Relaxed surfaces of AgInZnTe3 (C2221)

Miller indices refer to the conventional cell with roughly a = 18.9 Å, b = 6.3 Å, c = 6.3 Å. A slab's termination, or an adsorbate's site, needn't be the most stable one. Unless it was free, the lattice is the bulk crystal's, which may come from another functional.

A (201) slab (8 Ag, 8 In, 24 Te and 8 Zn atoms), relaxed in r2SCAN+rVV10 with the first 18 atoms held:
48
Lattice="11.8202 0 0 3.3948 12.2059 0 0 0 24.9013" pbc="T T F"
Te 8.964 5.711 10.615
Te 10.661 11.814 10.615
Zn 9.677 0.596 11.152
Zn 11.375 6.699 11.152
Te 12.967 4.627 11.643
Te 14.664 10.73 11.643
Ag 3.701 5.546 12.076
Ag 5.399 11.649 12.076
Te 5.497 3.477 12.451
Te 7.194 9.58 12.451
Ag 8.102 4.322 12.825
Ag 9.8 10.425 12.825
Te 9.816 2.216 13.258
Te 11.513 8.319 13.258
Zn 12.249 3.168 13.749
Zn 13.946 9.271 13.749
Te 1.984 1.078 14.286
Te 3.681 7.181 14.286
Te 3.406 10.638 6.935
Te 6.55 2.911 7.88
Te 8.132 9.119 7.911
Ag 5.869 10.588 7.913
Ag 5.31 5.105 8.548
Te 10.424 1.73 8.843
Te 12.105 7.888 8.929
Zn 10.314 9.738 9.11
Zn 8.682 3.615 9.161
In 2.704 9.344 9.159
Te 2.983 0.609 9.637
Te 4.446 7.134 9.931
In 0.969 2.412 10.027
In 5.485 1.778 10.225
In 7.129 7.887 10.179
In 4.663 1.996 14.716
In 6.337 8.127 14.687
In 10.547 6.351 14.916
Te 9.979 12.185 14.954
Te 7.882 5.833 15.263
In 9.196 0.969 15.75
Zn 2.924 5.239 15.759
Zn 4.516 11.329 15.783
Te 12.259 4.53 16.044
Te 13.863 10.665 15.981
Ag 8.22 10.877 16.354
Te 4.419 3.563 16.992
Ag 7.116 3.675 16.982
Te 6.029 9.644 17.029
Te 9.276 2.473 17.948
